Relaxed surfaces of GeNi2O4 (Fd-3m)

Miller indices refer to the conventional cell with roughly a = 8.2 Å. A slab's termination, or an adsorbate's site, needn't be the most stable one. Unless it was free, the lattice is the bulk crystal's, which may come from another functional.

A (210) slab (12 Ge, 24 Ni and 48 O atoms), relaxed in r2SCAN+U with the first 34 atoms held:
84
Lattice="8.2393 0 0 4.1196 9.2118 0 0 0 25.0342" pbc="T T F"
O 2.057 3.688 10.674
Ni 4.12 3.685 10.675
O 6.182 3.681 10.676
O 4.122 8.292 10.678
O 8.237 8.29 10.671
Ni 10.299 8.291 10.675
Ge 7.209 2.303 11.135
O 2.057 0.918 11.597
Ni 4.12 0.921 11.596
O 6.182 0.925 11.595
O 4.117 5.528 11.599
Ni 6.179 5.527 11.596
O 8.242 5.526 11.593
Ge 5.15 8.751 12.056
Ni 2.06 2.764 12.517
O 4.122 2.765 12.52
O 8.237 2.762 12.514
O 6.177 7.373 12.516
Ni 8.239 7.369 12.517
O 10.302 7.366 12.518
Ge 3.09 5.988 12.978
O 4.117 0.001 13.442
Ni 6.179 0 13.438
O 2.062 4.609 13.437
O 6.177 4.603 13.439
Ni 8.239 4.606 13.438
O 4.122 9.211 13.435
Ge 5.15 3.224 13.899
O 2.062 1.839 14.361
O 6.177 1.846 14.358
Ni 8.239 1.842 14.359
O 4.117 6.447 14.356
Ni 6.179 6.448 14.359
O 8.242 6.449 14.363
O 2.239 4.921 6.605
O 4.152 2.363 6.914
Ni 8.918 5.626 7.25
Ge 3.131 3.708 7.517
O 6.421 2.943 7.926
O 8.24 7.297 7.853
O 1.856 2.643 8.043
O 3.863 7.524 7.981
Ni 10.255 7.593 7.971
Ni 8.265 2.828 8.138
Ge 5.162 1.748 8.258
O 6.054 0.251 8.525
O 4.145 4.55 8.764
O 8.293 4.688 8.845
O 6.207 9.141 8.838
Ni 6.209 4.617 8.863
Ni 4.212 9.152 8.861
Ge 7.221 7.801 9.245
Ni 4.098 6.462 9.635
Ni 2.102 1.722 9.736
O 4.154 1.895 9.741
O 6.175 6.411 9.701
O 10.273 6.477 9.736
O 8.246 1.787 9.801
Ge 9.318 5.088 10.271
Ge 3.102 0.461 14.791
Ni 2.021 3.723 15.341
O 4.093 3.709 15.269
O 8.213 3.655 15.296
O 6.233 8.301 15.307
O 10.317 8.34 15.304
Ni 4.147 8.25 15.365
Ge 9.277 6.969 15.708
O 4.119 0.885 16.154
Ni 6.11 0.949 16.181
O 6.195 5.479 16.247
Ni 4.148 5.592 16.186
O 8.206 0.942 16.26
O 10.284 5.568 16.276
Ge 7.106 4.016 16.693
Ni 4.092 2.648 16.944
O 4.355 7.254 17.046
O 6.005 2.69 17.106
O 2.147 2.711 17.154
O 8.394 7.177 17.218
Ni 6.281 7.424 17.191
Ge 1.337 1.183 17.326
Ni 9.218 5.585 17.94
O 8.029 4.235 18.145
O 6.15 9.178 18.229

A (310) slab (16 Ge, 32 Ni and 64 O atoms), relaxed in r2SCAN+U:
112
Lattice="8.2393 0 0 0 13.0275 0 0 0 25.6984" pbc="T T F"
O 6.379 10.668 6.883
O 0.335 5.398 7.429
Ni 6.983 9.051 7.401
O 8.059 12.833 7.519
O 2.026 2.804 8.001
Ni 1.043 1.022 8.162
O 5.916 7.772 8.215
Ge 7.177 11.535 8.165
Ni 7.291 6.399 8.322
O 2.948 0.581 8.369
Ge 1.092 4.213 8.435
O 8.187 9.98 8.72
O 3.87 9.736 8.838
O 4.358 3.309 8.967
Ni 1.961 9.958 9.019
O 8.04 3.218 9.121
Ni 6.2 3.373 9.193
Ge 3.224 2.005 9.4
Ge 4.916 8.516 9.504
O 6.031 11.944 9.495
Ni 3.869 12.116 9.486
Ni 4.146 5.147 9.621
O 2.115 5.188 9.58
O 6.203 5.318 9.626
O 1.975 11.684 9.8
O 3.968 7.114 10.126
O 8.151 7.081 10.085
O 0.048 0.656 10.229
Ni 1.938 7.098 10.251
Ni 6.249 0.688 10.408
O 4.279 0.821 10.436
Ni 8.113 9.13 10.682
O 2.133 2.556 10.831
O 1.963 9.056 10.809
O 6.062 9.117 10.75
Ni 0.061 2.536 10.952
O 6.224 2.626 11.046
Ge 7.211 5.853 11.012
Ge 0.954 12.377 11.007
Ni 6.067 11.093 11.434
Ni 2.075 4.492 11.511
O 4.06 11.112 11.473
O 8.105 11.052 11.507
O 4.132 4.546 11.567
O 0.001 4.555 11.607
O 2.009 6.479 12.144
Ni 4.071 6.529 12.145
Ge 3.049 9.793 12.071
O 6.136 6.537 12.222
O 1.982 0.001 12.308
Ni 4.064 0.034 12.259
O 6.149 0.013 12.304
Ge 5.1 3.223 12.274
O 8.188 8.429 12.667
O 4.081 8.486 12.733
Ni 6.145 8.497 12.812
Ni 2.025 1.924 12.878
O 8.2 1.935 12.959
O 4.068 1.993 13.024
Ge 0.98 7.198 13.416
O 2.03 10.408 13.388
O 6.102 10.42 13.384
Ni 8.184 10.387 13.432
O 2.016 3.884 13.469
O 6.129 3.942 13.547
Ni 8.191 3.893 13.546
Ge 7.169 0.628 13.619
O 0.013 5.876 14.125
O 4.12 5.867 14.085
Ni 6.194 5.929 14.18
O 8.179 12.337 14.219
O 3.985 12.397 14.184
Ni 1.947 12.356 14.257
O 2.104 7.795 14.645
Ge 3.091 4.568 14.678
Ni 4.18 7.885 14.739
Ge 5.073 11.072 14.683
O 1.943 1.304 14.942
O 6.083 1.365 14.882
O 6.252 7.865 14.861
Ni 3.993 1.291 15.008
O 0.16 9.599 15.255
Ni 2.13 9.734 15.283
Ni 6.057 3.324 15.44
O 4.168 9.765 15.463
O 4.031 3.34 15.606
O 8.087 3.307 15.565
O 6.094 11.765 15.892
O 2.084 5.103 16.065
O 6.235 5.234 16.111
Ni 0.027 5.275 16.07
Ge 0.796 1.906 16.186
Ni 7.988 11.333 16.205
O 1.911 11.505 16.197
Ge 7.343 8.415 16.291
Ni 2.08 7.048 16.497
O 3.92 7.204 16.571
Ni 6.081 0.464 16.672
O 0.238 7.112 16.725
O 7.989 0.686 16.854
O 4.066 0.441 16.971
Ge 5.211 6.208 17.255
O 7.067 9.841 17.321
Ni 3.171 4.022 17.368
O 1.797 2.65 17.476
Ni 5.16 9.4 17.524
Ge 3.057 11.913 17.526
O 6.145 7.617 17.69
O 3.94 10.616 18.173
Ni 2.862 1.37 18.289
O 4.455 5.023 18.262
O 2.261 12.78 18.81
